Relaxed structures from a DFT study of these cases:
- the reaction HfCp(NMe2)3 → C11H22HfN3* + H* (by C-H scission; HfCp(NMe2)3 = (cyclopentadienyl)tris(dimethylamido)hafnium) on bare Cu(111)
- the reaction HfCp(NMe2)3 → Hf(NMe2)3* + C5H5* (HfCp(NMe2)3 = (cyclopentadienyl)tris(dimethylamido)hafnium) on bare Cu(111)
- the reaction HfCp(NMe2)3 → Hf(C5H5)(NMe2)2* + NMe2* (HfCp(NMe2)3 = (cyclopentadienyl)tris(dimethylamido)hafnium) on bare Cu(111)
- (cyclopentadienyl)tris(dimethylamido)hafnium adsorbed on bare Cu(111)

They can include metastable forms and reference structures, such as a clean host or a free molecule. Learned potentials proposed many of the starting structures, and made any amorphous part.

A slab (C11Cu64H23HfN3), relaxed in r2SCAN+rVV10 with the first 32 atoms held:
102
Lattice="10.07 0 0 -5.035 8.7209 0 0 0 27.5" pbc="T T F"
Cu 0 1.454 6
Cu 2.518 1.454 6
Cu 5.035 1.454 6
Cu 7.552 1.454 6
Cu -1.259 3.634 6
Cu 1.259 3.634 6
Cu 3.776 3.634 6
Cu 6.294 3.634 6
Cu -2.518 5.814 6
Cu 0 5.814 6
Cu 2.518 5.814 6
Cu 5.035 5.814 6
Cu -3.776 7.994 6
Cu -1.259 7.994 6
Cu 1.259 7.994 6
Cu 3.776 7.994 6
Cu 1.259 0.727 8.056
Cu 3.776 0.727 8.056
Cu 6.294 0.727 8.056
Cu 8.811 0.727 8.056
Cu 0 2.907 8.056
Cu 2.518 2.907 8.056
Cu 5.035 2.907 8.056
Cu 7.552 2.907 8.056
Cu -1.259 5.087 8.056
Cu 1.259 5.087 8.056
Cu 3.776 5.087 8.056
Cu 6.294 5.087 8.056
Cu -2.518 7.267 8.056
Cu 0 7.267 8.056
Cu 2.518 7.267 8.056
Cu 5.035 7.267 8.056
Cu 2.511 0.006 10.104
Cu 5.025 0.001 10.109
Cu 7.544 0.006 10.099
Cu 10.063 0.003 10.094
Cu 1.256 2.182 10.109
Cu 3.764 2.184 10.11
Cu 6.286 2.185 10.098
Cu 8.803 2.184 10.094
Cu -0.009 4.364 10.101
Cu 2.51 4.364 10.102
Cu 5.028 4.363 10.099
Cu 7.545 4.365 10.093
Cu 1.25 6.546 10.102
Cu 3.769 6.546 10.097
Cu 6.285 6.547 10.093
Cu -1.267 6.551 10.108
Cu -0.017 1.454 12.124
Cu 5.032 1.462 12.128
Cu 7.545 1.462 12.139
Cu -1.275 3.635 12.129
Cu 1.248 3.64 12.132
Cu 3.772 3.645 12.137
Cu 6.289 3.64 12.137
Cu -2.536 5.816 12.122
Cu -0.01 5.819 12.132
Cu 2.514 5.823 12.131
Cu 5.026 5.822 12.13
Cu -3.787 7.999 12.132
Cu 1.256 8.002 12.139
Cu 3.769 8 12.131
Cu 2.508 1.446 12.169
Cu -1.279 8.008 12.165
H 1.375 3.493 14.33
H -0.105 5.982 14.308
H 3.738 3.444 14.351
H 1.057 8.069 14.37
H 6.211 6.447 14.731
H 9.937 0.047 14.753
H 0.421 2.293 15.216
H -1.639 5.77 15.166
C -0.657 6.235 15.243
C 1.333 2.887 15.265
C 3.685 2.919 15.331
N 2.513 2.073 15.406
H 4.612 2.351 15.433
N -0.735 7.661 15.427
C 0.6 8.219 15.373
H 5.641 0.571 15.572
C -3.995 7.082 15.598
C -4.691 8.31 15.61
Hf 2.77 0.149 16.142
H 1.243 3.62 16.084
H 3.674 3.706 16.101
H -0.091 5.75 16.056
H 1.274 7.733 16.095
C 0.396 0.11 16.926
C -3.513 6.839 16.908
H -2.931 5.985 17.224
H -0.03 1.045 17.259
C -3.917 7.917 17.731
N 3.777 0.737 17.822
H 2.772 2.571 18.014
H -0.19 7.662 18.043
C 3.384 1.888 18.606
C -0.471 8.544 18.622
H -3.696 8.032 18.782
H 5.488 0.301 18.979
H 4.263 2.445 18.964
H 2.803 1.599 19.499
H -1.019 8.202 19.516

A slab (C11Cu64H23HfN3), relaxed in r2SCAN+rVV10 with the first 32 atoms held:
102
Lattice="10.07 0 0 -5.035 8.7209 0 0 0 27.5" pbc="T T F"
Cu 0 1.454 6
Cu 2.518 1.454 6
Cu 5.035 1.454 6
Cu 7.552 1.454 6
Cu -1.259 3.634 6
Cu 1.259 3.634 6
Cu 3.776 3.634 6
Cu 6.294 3.634 6
Cu -2.518 5.814 6
Cu 0 5.814 6
Cu 2.518 5.814 6
Cu 5.035 5.814 6
Cu -3.776 7.994 6
Cu -1.259 7.994 6
Cu 1.259 7.994 6
Cu 3.776 7.994 6
Cu 1.259 0.727 8.056
Cu 3.776 0.727 8.056
Cu 6.294 0.727 8.056
Cu 8.811 0.727 8.056
Cu 0 2.907 8.056
Cu 2.518 2.907 8.056
Cu 5.035 2.907 8.056
Cu 7.552 2.907 8.056
Cu -1.259 5.087 8.056
Cu 1.259 5.087 8.056
Cu 3.776 5.087 8.056
Cu 6.294 5.087 8.056
Cu -2.518 7.267 8.056
Cu 0 7.267 8.056
Cu 2.518 7.267 8.056
Cu 5.035 7.267 8.056
Cu 5.029 0.001 10.071
Cu 10.061 0.013 10.075
Cu -1.262 2.22 10.12
Cu 1.244 2.221 10.119
Cu 3.766 2.188 10.072
Cu 6.29 2.187 10.073
Cu -2.493 4.351 10.12
Cu 2.475 4.352 10.123
Cu 5.028 4.375 10.067
Cu -1.239 6.522 10.12
Cu 1.223 6.522 10.124
Cu 3.761 6.541 10.078
Cu 6.293 6.54 10.075
Cu -2.535 8.72 10.063
Cu 2.519 8.72 10.067
Cu -0.007 4.366 10.382
Cu -0.014 1.446 12.089
Cu 2.522 1.444 12.059
Cu 7.531 1.445 12.072
Cu 5.027 1.46 12.1
Cu 3.787 3.637 12.068
Cu 6.266 3.636 12.072
Cu -2.541 5.822 12.087
Cu 2.521 5.828 12.097
Cu 5.025 5.828 12.109
Cu -3.797 7.994 12.098
Cu -1.275 8.02 12.059
Cu 1.257 8.018 12.07
Cu 3.774 7.995 12.109
Cu -1.294 3.624 12.47
Cu 1.275 3.626 12.476
Cu -0.009 5.848 12.476
H 2.672 1.451 14.3
H 6.206 3.508 14.349
H -1.224 8.131 14.298
H 7.405 1.444 14.363
H 3.84 3.483 14.371
H 1.114 8.153 14.39
H 0.952 1.35 14.645
N 1.753 3.318 14.647
H -2.16 6.683 14.633
N -1.794 3.333 14.723
N -0.052 6.413 14.653
H 3.048 4.997 14.783
H 2.045 6.722 14.809
H 9.093 1.373 14.85
C 1.863 1.886 14.912
H 6.973 5.01 14.851
C -1.248 7.212 14.909
C 8.159 1.909 15.02
C 3.038 3.925 14.986
C 6.978 3.933 15.014
C 1.103 7.237 15.004
Hf -0.015 4.36 15.186
H 2.11 1.679 15.963
H 6.668 3.72 16.049
H 3.299 3.753 16.042
H -1.316 7.529 15.96
H 7.83 1.749 16.058
H 1.069 7.546 16.06
C 1.111 5.034 17.405
H 2.031 5.597 17.362
H -0.775 2.297 17.549
H 1.815 2.93 17.463
C -0.37 3.296 17.498
C 0.995 3.629 17.454
C -1.111 4.506 17.504
C -0.194 5.571 17.46
H -0.444 6.619 17.476
H -2.184 4.599 17.561

A slab (C11Cu64H23HfN3), relaxed in r2SCAN+rVV10 with the first 32 atoms held:
102
Lattice="10.07 0 0 -5.035 8.7209 0 0 0 27.5" pbc="T T F"
Cu 0 1.454 6
Cu 2.518 1.454 6
Cu 5.035 1.454 6
Cu 7.552 1.454 6
Cu -1.259 3.634 6
Cu 1.259 3.634 6
Cu 3.776 3.634 6
Cu 6.294 3.634 6
Cu -2.518 5.814 6
Cu 0 5.814 6
Cu 2.518 5.814 6
Cu 5.035 5.814 6
Cu -3.776 7.994 6
Cu -1.259 7.994 6
Cu 1.259 7.994 6
Cu 3.776 7.994 6
Cu 1.259 0.727 8.056
Cu 3.776 0.727 8.056
Cu 6.294 0.727 8.056
Cu 8.811 0.727 8.056
Cu 0 2.907 8.056
Cu 2.518 2.907 8.056
Cu 5.035 2.907 8.056
Cu 7.552 2.907 8.056
Cu -1.259 5.087 8.056
Cu 1.259 5.087 8.056
Cu 3.776 5.087 8.056
Cu 6.294 5.087 8.056
Cu -2.518 7.267 8.056
Cu 0 7.267 8.056
Cu 2.518 7.267 8.056
Cu 5.035 7.267 8.056
Cu 2.51 0.003 10.086
Cu 5.029 0.004 10.092
Cu 7.543 0.003 10.089
Cu 10.061 0.004 10.088
Cu 1.249 2.193 10.09
Cu 3.768 2.184 10.089
Cu 6.287 2.182 10.088
Cu 8.804 2.185 10.087
Cu -0.007 4.392 10.145
Cu 2.508 4.37 10.101
Cu 5.027 4.365 10.09
Cu 7.545 4.363 10.088
Cu -1.24 6.533 10.146
Cu 3.757 6.543 10.104
Cu 6.286 6.547 10.086
Cu 1.232 6.529 10.157
Cu -0.01 1.459 12.114
Cu 2.506 1.462 12.116
Cu 5.028 1.468 12.127
Cu 7.542 1.464 12.133
Cu -1.274 3.623 12.108
Cu 1.256 3.64 12.132
Cu 3.769 3.635 12.118
Cu 6.278 3.629 12.119
Cu -2.543 5.814 12.096
Cu 5.028 5.818 12.115
Cu -3.788 8.005 12.119
Cu -1.276 8.02 12.108
Cu 1.257 8.016 12.116
Cu 3.768 8.008 12.119
Cu 2.511 5.81 12.173
Cu 0.011 5.817 12.491
H -2.419 5.677 14.338
H -1.454 7.775 14.327
H 3.614 7.908 14.335
H 5.076 6.002 14.395
H 0.341 2.601 14.523
H 3.001 2.798 14.663
H -1.503 4.207 14.702
N -0.353 5.994 14.724
H 0.241 8.039 14.745
C -1.602 5.263 14.959
C -0.628 7.418 14.972
H 4.601 4.522 15.237
C 4.577 5.608 15.303
C 3.244 7.563 15.322
C 0.907 2.881 15.403
N 3.23 6.114 15.403
C 2.314 2.979 15.48
H 2.247 7.993 15.458
Hf 1.404 5.324 15.84
H -1.949 5.345 16.002
H -0.934 7.604 16.011
H 3.908 8.002 16.081
H 5.192 5.935 16.158
C 0.375 3.209 16.674
C 2.652 3.366 16.8
H -0.673 3.236 16.935
H 3.649 3.545 17.175
C 1.456 3.499 17.54
N 1.105 6.456 17.518
H -0.931 5.914 17.623
H 3.106 6.979 17.892
C -0.144 6.35 18.242
C 2.144 6.944 18.4
H 1.38 3.79 18.577
H -0.501 7.335 18.573
H 1.912 7.954 18.768
H -0.044 5.721 19.143
H 2.254 6.299 19.288

A slab (C11Cu64H23HfN3), relaxed in r2SCAN+rVV10 with the first 32 atoms held:
102
Lattice="10.07 0 0 -5.035 8.7209 0 0 0 27.5" pbc="T T F"
Cu 0 1.454 6
Cu 2.518 1.454 6
Cu 5.035 1.454 6
Cu 7.552 1.454 6
Cu -1.259 3.634 6
Cu 1.259 3.634 6
Cu 3.776 3.634 6
Cu 6.294 3.634 6
Cu -2.518 5.814 6
Cu 0 5.814 6
Cu 2.518 5.814 6
Cu 5.035 5.814 6
Cu -3.776 7.994 6
Cu -1.259 7.994 6
Cu 1.259 7.994 6
Cu 3.776 7.994 6
Cu 1.259 0.727 8.056
Cu 3.776 0.727 8.056
Cu 6.294 0.727 8.056
Cu 8.811 0.727 8.056
Cu 0 2.907 8.056
Cu 2.518 2.907 8.056
Cu 5.035 2.907 8.056
Cu 7.552 2.907 8.056
Cu -1.259 5.087 8.056
Cu 1.259 5.087 8.056
Cu 3.776 5.087 8.056
Cu 6.294 5.087 8.056
Cu -2.518 7.267 8.056
Cu 0 7.267 8.056
Cu 2.518 7.267 8.056
Cu 5.035 7.267 8.056
Cu 2.507 0.006 10.094
Cu 5.027 0.003 10.098
Cu 7.546 0.011 10.114
Cu 10.062 0.003 10.097
Cu 1.252 2.185 10.097
Cu 3.766 2.186 10.094
Cu 6.289 2.183 10.105
Cu 8.801 2.187 10.111
Cu -0.014 4.36 10.115
Cu 2.508 4.365 10.097
Cu 5.029 4.364 10.096
Cu 7.548 4.363 10.106
Cu -1.266 6.546 10.097
Cu 1.251 6.545 10.1
Cu 3.768 6.547 10.097
Cu 6.284 6.547 10.094
Cu -0.005 1.456 12.123
Cu 2.51 1.456 12.136
Cu 5.018 1.464 12.123
Cu 1.258 3.636 12.135
Cu 3.769 3.639 12.129
Cu 6.282 3.64 12.137
Cu -2.535 5.823 12.123
Cu -0.012 5.823 12.13
Cu 2.512 5.817 12.129
Cu 5.027 5.818 12.129
Cu -3.782 7.999 12.136
Cu -1.277 8.004 12.129
Cu 1.245 7.999 12.131
Cu 3.774 7.994 12.135
Cu 7.542 1.472 12.173
Cu -1.281 3.633 12.178
H -0.065 5.674 14.34
H 1.372 8.109 14.331
H 1.088 3.616 14.352
H 3.749 8.172 14.356
H 4.89 2.877 14.731
H 6.214 5.193 14.726
H 5.45 0.616 15.174
C -0.644 5.389 15.247
H -1.622 5.863 15.161
C 6.355 0.014 15.251
C 0.592 3.389 15.322
C 3.67 8.682 15.342
N 7.541 0.819 15.396
H 0.583 2.302 15.426
N -0.738 3.957 15.373
H 9.634 0.515 15.488
C 5.375 3.324 15.59
C 6.076 4.55 15.587
Hf 7.802 2.753 16.101
H 1.246 3.804 16.106
H -0.1 5.838 16.096
H 3.624 7.883 16.099
H 1.208 8.021 16.085
C 5.43 2.792 16.901
C 6.565 4.778 16.897
H 5.001 1.855 17.227
H -2.915 5.624 17.219
C 6.16 3.694 17.711
N -1.255 2.19 17.787
H 7.826 0.35 18.008
H -0.211 4.003 17.987
C 8.417 1.056 18.594
C -0.496 3.133 18.581
H 6.385 3.568 18.76
H 9.293 0.521 18.987
H 0.424 2.675 18.972
H 7.812 1.362 19.465
H -1.069 3.492 19.454

A slab (C11Cu64H23HfN3), relaxed in r2SCAN+rVV10 with the first 32 atoms held:
102
Lattice="10.07 0 0 -5.035 8.7209 0 0 0 27.5" pbc="T T F"
Cu 0 1.454 6
Cu 2.518 1.454 6
Cu 5.035 1.454 6
Cu 7.552 1.454 6
Cu -1.259 3.634 6
Cu 1.259 3.634 6
Cu 3.776 3.634 6
Cu 6.294 3.634 6
Cu -2.518 5.814 6
Cu 0 5.814 6
Cu 2.518 5.814 6
Cu 5.035 5.814 6
Cu -3.776 7.994 6
Cu -1.259 7.994 6
Cu 1.259 7.994 6
Cu 3.776 7.994 6
Cu 1.259 0.727 8.056
Cu 3.776 0.727 8.056
Cu 6.294 0.727 8.056
Cu 8.811 0.727 8.056
Cu 0 2.907 8.056
Cu 2.518 2.907 8.056
Cu 5.035 2.907 8.056
Cu 7.552 2.907 8.056
Cu -1.259 5.087 8.056
Cu 1.259 5.087 8.056
Cu 3.776 5.087 8.056
Cu 6.294 5.087 8.056
Cu -2.518 7.267 8.056
Cu 0 7.267 8.056
Cu 2.518 7.267 8.056
Cu 5.035 7.267 8.056
Cu 2.508 0.006 10.097
Cu 5.029 0.004 10.108
Cu 7.544 0.005 10.105
Cu 10.062 0.005 10.095
Cu 1.253 2.184 10.106
Cu 3.766 2.186 10.107
Cu 6.284 2.183 10.107
Cu 8.801 2.185 10.102
Cu -0.009 4.362 10.1
Cu 2.508 4.362 10.1
Cu 5.028 4.366 10.1
Cu 7.544 4.364 10.097
Cu -1.269 6.547 10.096
Cu 1.249 6.546 10.099
Cu 3.769 6.546 10.099
Cu 6.288 6.546 10.096
Cu -0.013 1.455 12.133
Cu 2.51 1.452 12.149
Cu 5.018 1.459 12.148
Cu 7.543 1.461 12.148
Cu -1.274 3.638 12.141
Cu 1.243 3.64 12.142
Cu 3.772 3.644 12.135
Cu 6.288 3.64 12.136
Cu -2.529 5.818 12.135
Cu -0.019 5.817 12.125
Cu 2.511 5.82 12.12
Cu 5.032 5.826 12.132
Cu -3.787 8.001 12.132
Cu -1.277 7.999 12.133
Cu 1.252 7.996 12.143
Cu 3.774 8 12.137
H 1.388 7.9 14.22
H 1.389 3.55 14.329
H 3.723 4.156 14.301
H 6.995 1.519 14.668
H -2.133 7.079 14.789
H 0.955 0.171 14.912
H 0.109 7.107 15.158
C 0.918 7.832 15.235
C 1.515 3.212 15.386
C 3.794 3.81 15.358
H 4.83 3.496 15.513
H 0.769 2.438 15.562
N 2.852 2.747 15.623
N 5.508 0.398 15.686
C 6.639 1.308 15.696
C -2.468 7.579 15.69
C -3.503 8.534 15.755
H 1.713 7.419 15.878
H 1.272 4.091 16.004
H 3.606 4.698 15.982
H 7.49 0.872 16.243
H 6.389 2.259 16.17
Hf 3.674 1.037 16.426
C -1.951 7.399 16.997
C 1.403 0.228 17.103
H -1.142 6.74 17.277
H 0.709 0.965 17.48
C -2.677 8.242 17.874
N 4.408 1.918 18.115
H 3.079 3.539 18.18
H 5.838 0.409 18.419
C 3.801 3.027 18.819
H -2.519 8.341 18.937
C 5.375 1.241 18.955
H 4.559 3.76 19.132
H 6.177 1.926 19.268
H 3.277 2.699 19.731
H 4.917 0.842 19.875

A slab (C11Cu64H23HfN3), relaxed in r2SCAN+rVV10 with the first 32 atoms held:
102
Lattice="10.07 0 0 -5.035 8.7209 0 0 0 27.5" pbc="T T F"
Cu 0 1.454 6
Cu 2.518 1.454 6
Cu 5.035 1.454 6
Cu 7.552 1.454 6
Cu -1.259 3.634 6
Cu 1.259 3.634 6
Cu 3.776 3.634 6
Cu 6.294 3.634 6
Cu -2.518 5.814 6
Cu 0 5.814 6
Cu 2.518 5.814 6
Cu 5.035 5.814 6
Cu -3.776 7.994 6
Cu -1.259 7.994 6
Cu 1.259 7.994 6
Cu 3.776 7.994 6
Cu 1.259 0.727 8.056
Cu 3.776 0.727 8.056
Cu 6.294 0.727 8.056
Cu 8.811 0.727 8.056
Cu 0 2.907 8.056
Cu 2.518 2.907 8.056
Cu 5.035 2.907 8.056
Cu 7.552 2.907 8.056
Cu -1.259 5.087 8.056
Cu 1.259 5.087 8.056
Cu 3.776 5.087 8.056
Cu 6.294 5.087 8.056
Cu -2.518 7.267 8.056
Cu 0 7.267 8.056
Cu 2.518 7.267 8.056
Cu 5.035 7.267 8.056
Cu 2.507 0.005 10.089
Cu 7.547 0.003 10.102
Cu 1.253 2.186 10.086
Cu 3.767 2.187 10.085
Cu 6.284 2.187 10.088
Cu 8.803 2.187 10.09
Cu -0.009 4.367 10.088
Cu 2.512 4.396 10.144
Cu 5.028 4.369 10.091
Cu 7.542 4.37 10.088
Cu -1.267 6.547 10.087
Cu 1.274 6.535 10.147
Cu 6.284 6.547 10.09
Cu -0.002 8.72 10.091
Cu 5.019 8.718 10.104
Cu 3.745 6.539 10.156
Cu -0.01 1.466 12.11
Cu 2.511 1.456 12.119
Cu 5.027 1.457 12.114
Cu 7.537 1.466 12.116
Cu -1.28 3.644 12.118
Cu 1.237 3.631 12.098
Cu 3.783 3.623 12.104
Cu 6.294 3.639 12.126
Cu -2.525 5.82 12.137
Cu -0.027 5.823 12.109
Cu 5.045 5.822 12.114
Cu -3.781 8 12.123
Cu -1.27 8.001 12.114
Cu 1.252 8.007 12.138
Cu 3.756 8.008 12.173
Cu 2.515 5.837 12.481
H 3.645 3.65 14.312
H 1.335 3.696 14.318
H -4.04 8.132 14.339
H -0.08 1.561 14.386
H -0.226 7.514 14.522
H 6.151 1.101 14.64
H 4.62 5.062 14.73
H 0.411 5.152 14.722
N 2.521 5.41 14.729
C 3.686 4.545 14.962
C 1.322 4.599 14.958
H 8.423 1.768 15.169
C -0.679 1.281 15.275
C -4.521 7.959 15.322
C 0.281 7.904 15.396
N 4.232 8.568 15.378
C 6.021 0.407 15.461
H 5.51 6.878 15.479
Hf 2.704 7.288 15.819
H 1.258 4.229 15.994
H 3.73 4.184 15.998
H -0.153 1.702 16.149
H -3.851 8.388 16.083
C 0.353 7.29 16.67
C 6.528 0.549 16.776
H -0.079 6.336 16.94
H 7.126 1.37 17.143
N 3.591 6.522 17.497
C 1.094 8.139 17.526
H 2.231 4.912 17.597
H 4.916 8.108 17.874
C 2.953 5.443 18.221
C 4.465 7.259 18.384
H 3.688 4.703 18.568
H 1.333 7.947 18.561
H 5.273 6.619 18.768
H 2.415 5.808 19.113
H 3.918 7.643 19.262

A slab (C11Cu64H23HfN3), relaxed in r2SCAN+rVV10 with the first 32 atoms held:
102
Lattice="10.07 0 0 -5.035 8.7209 0 0 0 27.5" pbc="T T F"
Cu 0 1.454 6
Cu 2.518 1.454 6
Cu 5.035 1.454 6
Cu 7.552 1.454 6
Cu -1.259 3.634 6
Cu 1.259 3.634 6
Cu 3.776 3.634 6
Cu 6.294 3.634 6
Cu -2.518 5.814 6
Cu 0 5.814 6
Cu 2.518 5.814 6
Cu 5.035 5.814 6
Cu -3.776 7.994 6
Cu -1.259 7.994 6
Cu 1.259 7.994 6
Cu 3.776 7.994 6
Cu 1.259 0.727 8.056
Cu 3.776 0.727 8.056
Cu 6.294 0.727 8.056
Cu 8.811 0.727 8.056
Cu 0 2.907 8.056
Cu 2.518 2.907 8.056
Cu 5.035 2.907 8.056
Cu 7.552 2.907 8.056
Cu -1.259 5.087 8.056
Cu 1.259 5.087 8.056
Cu 3.776 5.087 8.056
Cu 6.294 5.087 8.056
Cu -2.518 7.267 8.056
Cu 0 7.267 8.056
Cu 2.518 7.267 8.056
Cu 5.035 7.267 8.056
Cu 2.505 0.011 10.089
Cu 5.019 0.025 10.098
Cu 7.551 0.007 10.135
Cu 1.264 2.191 10.08
Cu 3.781 2.192 10.082
Cu 8.785 2.174 10.109
Cu 0.001 4.354 10.099
Cu 2.526 4.36 10.093
Cu 5.028 4.364 10.092
Cu 7.531 4.355 10.103
Cu -1.269 6.542 10.085
Cu 1.255 6.536 10.086
Cu 6.279 6.536 10.093
Cu 3.769 6.575 10.138
Cu 5.008 8.717 10.111
Cu 6.305 2.169 10.154
Cu 0.052 1.493 12.056
Cu 2.53 1.473 12.121
Cu -1.271 3.649 12.112
Cu -2.533 5.817 12.118
Cu -0.03 5.801 12.12
Cu 2.508 5.798 12.112
Cu 5.014 5.81 12.143
Cu -3.785 7.984 12.101
Cu -1.292 7.987 12.117
Cu 1.172 7.964 12.064
Cu 4.994 1.481 12.191
Cu 1.273 3.642 12.153
Cu 3.778 3.63 12.179
Cu 6.262 3.637 12.176
Cu 7.528 1.46 12.275
Cu 3.761 7.989 12.302
N 8.172 0.38 13.856
H -0.1 1.486 14.163
H 1.337 8.003 14.191
H 2.196 1.187 14.425
H 6.949 4.462 14.442
H 2.363 5.796 14.57
H -1.839 8.467 14.632
C 9.153 1.015 14.728
H 0.663 5.347 14.681
C 2.081 8.606 14.734
H 5.026 6.296 14.812
Hf 3.922 3.314 14.925
C 2.794 0.627 15.159
H 6.573 0.716 15.2
C 6.209 4.452 15.232
C 1.635 5.268 15.198
H 8.687 1.808 15.332
H 9.606 0.286 15.419
N 2.014 3.888 15.398
C 5.2 5.429 15.438
H 2.498 7.974 15.534
N 3.853 1.446 15.725
H 2.105 0.267 15.938
H 0.071 3.388 16.021
H 1.549 5.81 16.155
C 6.097 3.488 16.25
H 6.722 2.615 16.357
C 1.112 3.279 16.353
H 1.322 2.219 16.485
H -0.215 8.444 16.45
C 4.483 5.073 16.602
C 4.472 0.704 16.803
H 3.653 5.615 17.029
C 5.022 3.863 17.095
H 5.323 1.23 17.227
H 1.187 3.769 17.338
H 3.748 0.513 17.609
H 4.671 3.327 17.964

A slab (C11Cu64H23HfN3), relaxed in r2SCAN+rVV10 with the first 32 atoms held:
102
Lattice="10.07 0 0 -5.035 8.7209 0 0 0 27.5" pbc="T T F"
Cu 0 1.454 6
Cu 2.518 1.454 6
Cu 5.035 1.454 6
Cu 7.552 1.454 6
Cu -1.259 3.634 6
Cu 1.259 3.634 6
Cu 3.776 3.634 6
Cu 6.294 3.634 6
Cu -2.518 5.814 6
Cu 0 5.814 6
Cu 2.518 5.814 6
Cu 5.035 5.814 6
Cu -3.776 7.994 6
Cu -1.259 7.994 6
Cu 1.259 7.994 6
Cu 3.776 7.994 6
Cu 1.259 0.727 8.056
Cu 3.776 0.727 8.056
Cu 6.294 0.727 8.056
Cu 8.811 0.727 8.056
Cu 0 2.907 8.056
Cu 2.518 2.907 8.056
Cu 5.035 2.907 8.056
Cu 7.552 2.907 8.056
Cu -1.259 5.087 8.056
Cu 1.259 5.087 8.056
Cu 3.776 5.087 8.056
Cu 6.294 5.087 8.056
Cu -2.518 7.267 8.056
Cu 0 7.267 8.056
Cu 2.518 7.267 8.056
Cu 5.035 7.267 8.056
Cu 2.505 0.005 10.098
Cu 7.555 0.004 10.106
Cu 1.247 2.188 10.095
Cu 3.772 2.185 10.096
Cu 6.289 2.181 10.093
Cu 8.8 2.183 10.091
Cu -2.526 4.384 10.117
Cu -0.01 4.362 10.098
Cu 2.51 4.365 10.1
Cu 5.027 4.365 10.098
Cu -1.264 6.545 10.092
Cu 1.252 6.549 10.096
Cu 6.285 6.547 10.095
Cu 3.765 6.552 10.099
Cu -5.026 8.715 10.127
Cu -0.026 8.716 10.12
Cu -0.012 1.475 12.126
Cu 2.504 1.484 12.115
Cu 5.027 1.462 12.129
Cu 7.543 1.463 12.136
Cu -1.27 3.642 12.133
Cu 1.248 3.645 12.146
Cu 3.765 3.643 12.142
Cu 6.281 3.638 12.13
Cu 0.008 5.811 12.123
Cu 2.501 5.818 12.131
Cu 5.007 5.809 12.119
Cu 1.25 8.001 12.131
Cu -2.524 5.824 12.175
Cu -3.785 8 12.208
Cu -1.277 7.997 12.19
Cu 3.782 7.999 12.182
H -2.525 7.274 13.17
H 4.259 1.228 14.45
H 0.488 1.417 14.496
H 6.502 4.86 14.609
H 4.742 6.385 14.644
H 3.564 7.823 14.577
H 0.866 8.181 14.631
C 4.578 7.452 14.738
H -0.941 5.14 14.919
N -4.587 8.208 15.321
C 0.118 0.903 15.404
H 9.107 1.061 15.445
C 3.926 0.98 15.473
H 2.859 1.249 15.517
C 7.001 5.088 15.545
C 0.495 7.939 15.642
C -1.675 5.222 15.711
H 0.645 6.872 15.802
N -0.896 8.295 15.773
H 4.458 1.638 16.176
Hf -2.68 7.492 16.226
H 0.595 1.347 16.277
H 1.117 8.498 16.359
C 6.384 5.293 16.805
H 5.322 5.261 17.005
C -1.425 5.513 17.075
H -0.46 5.696 17.523
C -2.667 5.549 17.754
N -3.032 8.579 17.914
H 5.068 7.837 18.016
H 3.902 0.694 18.208
C -4.279 8.384 18.627
C 2.954 0.577 18.732
H -2.811 5.756 18.804
H 0.296 0.627 18.891
H 2.579 1.576 18.999
H -4.135 7.824 19.565
H 3.153 0.047 19.678

A slab (C11Cu64H23HfN3), relaxed in r2SCAN+rVV10 with the first 32 atoms held:
102
Lattice="10.07 0 0 -5.035 8.7209 0 0 0 27.5" pbc="T T F"
Cu 0 1.454 6
Cu 2.518 1.454 6
Cu 5.035 1.454 6
Cu 7.552 1.454 6
Cu -1.259 3.634 6
Cu 1.259 3.634 6
Cu 3.776 3.634 6
Cu 6.294 3.634 6
Cu -2.518 5.814 6
Cu 0 5.814 6
Cu 2.518 5.814 6
Cu 5.035 5.814 6
Cu -3.776 7.994 6
Cu -1.259 7.994 6
Cu 1.259 7.994 6
Cu 3.776 7.994 6
Cu 1.259 0.727 8.056
Cu 3.776 0.727 8.056
Cu 6.294 0.727 8.056
Cu 8.811 0.727 8.056
Cu 0 2.907 8.056
Cu 2.518 2.907 8.056
Cu 5.035 2.907 8.056
Cu 7.552 2.907 8.056
Cu -1.259 5.087 8.056
Cu 1.259 5.087 8.056
Cu 3.776 5.087 8.056
Cu 6.294 5.087 8.056
Cu -2.518 7.267 8.056
Cu 0 7.267 8.056
Cu 2.518 7.267 8.056
Cu 5.035 7.267 8.056
Cu 2.515 0.006 10.096
Cu 5.023 0.005 10.099
Cu 7.548 0.002 10.077
Cu 10.061 0.002 10.075
Cu -1.265 2.202 10.107
Cu 1.254 2.19 10.098
Cu 3.769 2.185 10.064
Cu 6.282 2.19 10.097
Cu 2.505 4.358 10.098
Cu 5.029 4.362 10.096
Cu -3.765 6.534 10.116
Cu 1.238 6.535 10.107
Cu 3.77 6.545 10.077
Cu -2.51 4.374 10.156
Cu -0.019 4.37 10.153
Cu -1.268 6.53 10.152
Cu 0.002 1.428 12.1
Cu 7.529 1.432 12.096
Cu 6.244 3.621 12.142
Cu 2.539 5.818 12.105
Cu 5 5.827 12.108
Cu -3.8 8.024 12.104
Cu -1.27 8.049 12.142
Cu 1.266 8.019 12.103
Cu 3.766 7.998 12.125
Cu 2.525 1.472 12.155
Cu 5.007 1.471 12.162
Cu -1.268 3.57 12.217
Cu 1.29 3.615 12.157
Cu 3.768 3.623 12.159
Cu -2.574 5.853 12.239
Cu 0.045 5.853 12.207
C -0.291 4.369 14.342
C -0.331 5.794 14.339
C -1.626 3.883 14.35
C -2.507 5.019 14.369
C -1.71 6.188 14.37
H 0.596 3.761 14.494
H 1.451 0.312 14.605
H 8.154 2.871 14.596
H 6.499 4.965 14.558
H 0.502 6.438 14.592
H -2.058 7.195 14.562
H 6.473 1.459 14.668
Hf 3.685 2.264 14.737
H 2.963 5.104 14.697
H 0.047 1.237 15.112
H 1.454 8.476 15.082
H 4.43 5.959 15.152
C 6.173 0.746 15.446
C 1.054 0.919 15.428
C 3.723 5.182 15.486
N 4.745 0.819 15.68
N 1.917 2.049 15.709
N 4.374 3.905 15.711
H 0.939 0.271 16.311
H 6.745 0.968 16.36
H 3.231 5.548 16.401
H -0.424 7.628 16.576
H 6.021 4.747 16.742
H 0.421 3.123 16.751
C -0.692 8.676 16.771
H 3.265 0.008 16.925
C 1.454 2.769 16.88
C 5.26 3.962 16.856
H 5.772 3.01 16.995
H 2.089 3.632 17.079
H 4.837 0.248 17.71
H 1.466 2.121 17.769
H 4.7 4.188 17.777
